Relaxed surfaces of Tm (P63/mmc)

Miller indices refer to the conventional cell with roughly a = 3.5 Å, c = 5.5 Å. A slab's termination, or an adsorbate's site, needn't be the most stable one. Unless it was free, the lattice is the bulk crystal's, which may come from another functional.

A (0001) slab (Tm6, net moment 3 μB), relaxed in r2SCAN+rVV10:
6
Lattice="3.5105 0 0 -1.7553 3.0402 0 0 0 29.376" pbc="T T F"
Tm 0 2.027 7.7
Tm 1.755 1.013 10.472
Tm 0 2.027 13.289
Tm 1.755 1.013 16.087
Tm 0 2.027 18.904
Tm 1.755 1.013 21.676

A (10-11) slab (Tm12, net moment 6.5 μB), relaxed in r2SCAN+rVV10:
12
Lattice="3.5105 0 0 1.7553 6.3988 0 0 0 29.1215" pbc="T T F"
Tm 3.511 2.79 7.742
Tm 1.755 5.657 8.182
Tm 1.755 1.3 10.307
Tm 3.511 4.255 10.781
Tm 1.755 6.259 13.001
Tm 1.755 2.809 13.461
Tm 3.511 4.832 15.66
Tm 3.511 1.382 16.12
Tm 1.755 3.385 18.341
Tm 3.511 6.34 18.815
Tm 3.511 1.983 20.94
Tm 1.755 4.85 21.379

A (10-10) slab (Tm10, net moment 4.7 μB), relaxed in r2SCAN+rVV10:
10
Lattice="3.5105 0 0 0 5.6304 0 0 0 28.4742" pbc="T T F"
Tm 1.755 4.223 7.734
Tm 0 1.408 8.759
Tm 0 4.223 10.654
Tm 1.755 1.408 11.703
Tm 1.755 4.223 13.739
Tm 0 1.408 14.735
Tm 0 4.223 16.771
Tm 1.755 1.408 17.821
Tm 1.755 4.223 19.715
Tm 0 1.408 20.741

A (10-12) slab (Tm14, net moment 6.6 μB), relaxed in r2SCAN+rVV10:
14
Lattice="3.5105 0 0 0 8.2869 0 0 0 28.3823" pbc="T T F"
Tm 1.755 0.153 7.869
Tm 1.755 3.653 8.363
Tm 0 6.279 9.806
Tm 0 1.415 10.387
Tm 1.755 4.027 11.764
Tm 1.755 7.438 12.486
Tm 0 1.817 13.878
Tm 0 5.198 14.505
Tm 1.755 7.864 15.896
Tm 1.755 2.988 16.618
Tm 0 5.6 17.995
Tm 0 0.736 18.576
Tm 1.755 3.362 20.019
Tm 1.755 6.863 20.513

A (20-21) slab (Tm14, net moment 2.9 μB), relaxed in r2SCAN+rVV10:
14
Lattice="3.5105 0 0 1.7553 11.664 0 0 0 24.3499" pbc="T T F"
Tm 1.755 1.16 7.771
Tm 1.755 9.946 7.973
Tm 1.755 6.487 9.043
Tm 3.511 3.489 9.532
Tm 3.511 0.283 10.617
Tm 3.511 8.943 10.733
Tm 3.511 5.762 11.975
Tm 1.755 2.732 12.375
Tm 3.511 11.215 13.617
Tm 1.755 8.211 13.733
Tm 1.755 5.005 14.818
Tm 3.511 2.008 15.307
Tm 1.755 10.212 16.377
Tm 3.511 7.334 16.579
